Relaxed structures from a DFT study of CH3F adsorbed on W(110)

They can include metastable forms and reference structures, such as a clean host or a free molecule. Learned potentials proposed many of the starting structures, and made any amorphous part.

A slab (CFH3W64), relaxed in rev-vdW-DF2 with the first 32 atoms held:
69
Lattice="10.9878 0 0 -3.6626 10.3594 0 0 0 25" pbc="T T F"
W 0 0 6
W 2.747 0 6
W 5.494 0 6
W 8.241 0 6
W -0.916 2.59 6
W 1.831 2.59 6
W 4.578 2.59 6
W 7.325 2.59 6
W -1.831 5.18 6
W 0.916 5.18 6
W 3.663 5.18 6
W 6.41 5.18 6
W -2.747 7.769 6
W 0 7.769 6
W 2.747 7.769 6
W 5.494 7.769 6
W 0.916 1.295 8.243
W 3.663 1.295 8.243
W 6.41 1.295 8.243
W 9.156 1.295 8.243
W 0 3.885 8.243
W 2.747 3.885 8.243
W 5.494 3.885 8.243
W 8.241 3.885 8.243
W -0.916 6.475 8.243
W 1.831 6.475 8.243
W 4.578 6.475 8.243
W 7.325 6.475 8.243
W -1.831 9.064 8.243
W 0.916 9.064 8.243
W 3.663 9.064 8.243
W 6.41 9.064 8.243
W 0.002 0.003 10.493
W 2.74 0.004 10.491
W 5.494 -0.001 10.486
W 8.24 -0.001 10.488
W -0.91 2.585 10.492
W 1.829 2.587 10.492
W 4.58 2.591 10.486
W 7.326 2.59 10.486
W -1.832 5.179 10.486
W 0.916 5.181 10.487
W 3.662 5.179 10.49
W 6.41 5.18 10.49
W -2.747 7.768 10.488
W 0.001 7.77 10.487
W 2.747 7.77 10.49
W 5.495 7.771 10.49
W 3.674 1.302 12.641
W 9.145 1.289 12.645
W 0.004 3.898 12.643
W -1.832 9.051 12.645
W 0.918 1.296 12.715
W 6.409 1.294 12.657
W 2.754 3.895 12.654
W 5.496 3.885 12.659
W 8.244 3.884 12.657
W -0.916 6.475 12.657
W 1.83 6.477 12.66
W 4.577 6.473 12.663
W 7.324 6.47 12.658
W 0.914 9.067 12.658
W 3.659 9.062 12.658
W 6.402 9.054 12.652
F 0.831 1.196 15.127
H 2.716 1.548 15.851
H 1.581 2.958 15.857
C 1.69 1.884 16.047
H 1.348 1.601 17.048

A slab (CFH3W64), relaxed in rev-vdW-DF2 with the first 32 atoms held:
69
Lattice="10.9878 0 0 -3.6626 10.3594 0 0 0 25" pbc="T T F"
W 0 0 6
W 2.747 0 6
W 5.494 0 6
W 8.241 0 6
W -0.916 2.59 6
W 1.831 2.59 6
W 4.578 2.59 6
W 7.325 2.59 6
W -1.831 5.18 6
W 0.916 5.18 6
W 3.663 5.18 6
W 6.41 5.18 6
W -2.747 7.769 6
W 0 7.769 6
W 2.747 7.769 6
W 5.494 7.769 6
W 0.916 1.295 8.243
W 3.663 1.295 8.243
W 6.41 1.295 8.243
W 9.156 1.295 8.243
W 0 3.885 8.243
W 2.747 3.885 8.243
W 5.494 3.885 8.243
W 8.241 3.885 8.243
W -0.916 6.475 8.243
W 1.831 6.475 8.243
W 4.578 6.475 8.243
W 7.325 6.475 8.243
W -1.831 9.064 8.243
W 0.916 9.064 8.243
W 3.663 9.064 8.243
W 6.41 9.064 8.243
W 5.495 0.001 10.487
W 8.241 0.001 10.487
W -0.917 2.59 10.486
W 1.832 2.592 10.486
W 4.577 2.589 10.489
W 7.325 2.59 10.49
W -1.831 5.178 10.488
W 0.916 5.181 10.486
W 3.663 5.18 10.49
W 6.411 5.181 10.49
W -2.745 7.772 10.493
W -0.007 7.774 10.492
W 2.747 7.769 10.486
W 5.493 7.769 10.487
W -3.657 10.354 10.491
W -0.918 10.356 10.492
W 0.919 1.309 12.641
W -0.917 6.461 12.645
W 0.927 9.072 12.644
W 6.397 9.059 12.645
W 3.67 1.304 12.654
W 6.412 1.295 12.66
W 9.159 1.294 12.659
W -0.001 3.884 12.657
W 2.746 3.887 12.659
W 5.492 3.883 12.663
W 8.24 3.88 12.658
W 1.829 6.477 12.657
W 4.575 6.473 12.658
W 7.318 6.464 12.652
W -1.83 9.067 12.715
W 3.663 9.064 12.657
F -1.888 8.953 15.128
H -0.566 10.344 15.847
H 1.35 0.462 15.853
C -1.593 10.016 16.044
H -1.708 9.589 17.047

A slab (CFH3W64), relaxed in rev-vdW-DF2 with the first 32 atoms held:
69
Lattice="10.9878 0 0 -3.6626 10.3594 0 0 0 25" pbc="T T F"
W 0 0 6
W 2.747 0 6
W 5.494 0 6
W 8.241 0 6
W -0.916 2.59 6
W 1.831 2.59 6
W 4.578 2.59 6
W 7.325 2.59 6
W -1.831 5.18 6
W 0.916 5.18 6
W 3.663 5.18 6
W 6.41 5.18 6
W -2.747 7.769 6
W 0 7.769 6
W 2.747 7.769 6
W 5.494 7.769 6
W 0.916 1.295 8.243
W 3.663 1.295 8.243
W 6.41 1.295 8.243
W 9.156 1.295 8.243
W 0 3.885 8.243
W 2.747 3.885 8.243
W 5.494 3.885 8.243
W 8.241 3.885 8.243
W -0.916 6.475 8.243
W 1.831 6.475 8.243
W 4.578 6.475 8.243
W 7.325 6.475 8.243
W -1.831 9.064 8.243
W 0.916 9.064 8.243
W 3.663 9.064 8.243
W 6.41 9.064 8.243
W 0.001 0.002 10.49
W 5.494 0.001 10.486
W 8.241 0 10.49
W 1.833 2.592 10.493
W 4.571 2.594 10.491
W 7.325 2.589 10.486
W 10.071 2.589 10.488
W -1.831 5.18 10.486
W 0.922 5.175 10.491
W 3.661 5.177 10.492
W 6.411 5.181 10.487
W -2.747 7.77 10.49
W -0.001 7.769 10.486
W 2.747 7.771 10.487
W 5.493 7.768 10.49
W -0.916 10.358 10.488
W 3.662 1.282 12.645
W -0.012 3.879 12.645
W 5.506 3.893 12.642
W 1.835 6.488 12.642
W 0.908 1.284 12.652
W 6.408 1.297 12.658
W 9.153 1.293 12.658
W 2.749 3.887 12.715
W 8.241 3.884 12.657
W -0.913 6.474 12.658
W 4.585 6.484 12.654
W 7.328 6.475 12.659
W -1.832 9.06 12.658
W 0.915 9.064 12.657
W 3.662 9.067 12.659
W 6.408 9.062 12.663
F 2.674 3.771 15.126
H 4.37 4.657 15.86
H 2.873 5.672 15.866
C 3.291 4.675 16.053
H 3.04 4.3 17.051

A slab (CFH3W64), relaxed in rev-vdW-DF2 with the first 32 atoms held:
69
Lattice="10.9878 0 0 -3.6626 10.3594 0 0 0 25" pbc="T T F"
W 0 0 6
W 2.747 0 6
W 5.494 0 6
W 8.241 0 6
W -0.916 2.59 6
W 1.831 2.59 6
W 4.578 2.59 6
W 7.325 2.59 6
W -1.831 5.18 6
W 0.916 5.18 6
W 3.663 5.18 6
W 6.41 5.18 6
W -2.747 7.769 6
W 0 7.769 6
W 2.747 7.769 6
W 5.494 7.769 6
W 0.916 1.295 8.243
W 3.663 1.295 8.243
W 6.41 1.295 8.243
W 9.156 1.295 8.243
W 0 3.885 8.243
W 2.747 3.885 8.243
W 5.494 3.885 8.243
W 8.241 3.885 8.243
W -0.916 6.475 8.243
W 1.831 6.475 8.243
W 4.578 6.475 8.243
W 7.325 6.475 8.243
W -1.831 9.064 8.243
W 0.916 9.064 8.243
W 3.663 9.064 8.243
W 6.41 9.064 8.243
W 0 0 10.489
W 2.747 0 10.489
W 5.494 0 10.489
W 8.241 0 10.489
W -0.915 2.59 10.489
W 1.831 2.59 10.489
W 4.578 2.59 10.489
W 7.325 2.59 10.488
W -1.831 5.18 10.489
W 0.916 5.18 10.489
W 3.662 5.18 10.489
W 6.409 5.18 10.489
W -2.747 7.769 10.489
W 0 7.77 10.489
W 2.747 7.77 10.489
W 5.494 7.77 10.489
W 0.916 1.295 12.657
W 3.663 1.295 12.657
W 6.41 1.294 12.655
W 9.156 1.295 12.657
W 0 3.885 12.657
W 2.746 3.885 12.655
W 5.494 3.885 12.658
W 8.243 3.885 12.654
W -0.916 6.474 12.657
W 1.832 6.475 12.657
W 4.578 6.476 12.655
W 7.325 6.475 12.655
W -1.832 9.064 12.657
W 0.916 9.064 12.657
W 3.663 9.064 12.657
W 6.409 9.064 12.657
H 5.51 3.877 15.562
H 7.165 4.237 16.182
C 6.09 4.418 16.334
H 5.87 5.495 16.275
F 5.717 3.94 17.588

A slab (CFH3W64), relaxed in rev-vdW-DF2 with the first 32 atoms held:
69
Lattice="10.9878 0 0 -3.6626 10.3594 0 0 0 25" pbc="T T F"
W 0 0 6
W 2.747 0 6
W 5.494 0 6
W 8.241 0 6
W -0.916 2.59 6
W 1.831 2.59 6
W 4.578 2.59 6
W 7.325 2.59 6
W -1.831 5.18 6
W 0.916 5.18 6
W 3.663 5.18 6
W 6.41 5.18 6
W -2.747 7.769 6
W 0 7.769 6
W 2.747 7.769 6
W 5.494 7.769 6
W 0.916 1.295 8.243
W 3.663 1.295 8.243
W 6.41 1.295 8.243
W 9.156 1.295 8.243
W 0 3.885 8.243
W 2.747 3.885 8.243
W 5.494 3.885 8.243
W 8.241 3.885 8.243
W -0.916 6.475 8.243
W 1.831 6.475 8.243
W 4.578 6.475 8.243
W 7.325 6.475 8.243
W -1.831 9.064 8.243
W 0.916 9.064 8.243
W 3.663 9.064 8.243
W 6.41 9.064 8.243
W 5.495 0 10.488
W 8.241 0.001 10.486
W -0.916 2.589 10.487
W 1.832 2.591 10.488
W 4.577 2.588 10.49
W 7.325 2.59 10.49
W -1.831 5.178 10.487
W 0.917 5.18 10.486
W 3.662 5.179 10.49
W 6.41 5.181 10.489
W -2.745 7.772 10.492
W -0.006 7.775 10.491
W 2.746 7.769 10.486
W 5.492 7.769 10.486
W -3.656 10.355 10.491
W -0.918 10.357 10.493
W 0.917 1.308 12.645
W -0.919 6.461 12.643
W 0.928 9.07 12.645
W 6.398 9.057 12.641
W 3.67 1.306 12.652
W 6.413 1.297 12.658
W 9.158 1.292 12.658
W 0.001 3.885 12.657
W 2.748 3.889 12.658
W 5.495 3.887 12.663
W 8.242 3.882 12.66
W 1.828 6.476 12.657
W 4.576 6.475 12.659
W 7.319 6.465 12.654
W -1.833 9.062 12.715
W 3.663 9.065 12.657
F -1.747 9.162 15.127
H -2.39 7.357 15.854
H 7.383 8.699 15.861
C -2.56 8.423 16.049
H -2.227 8.72 17.049
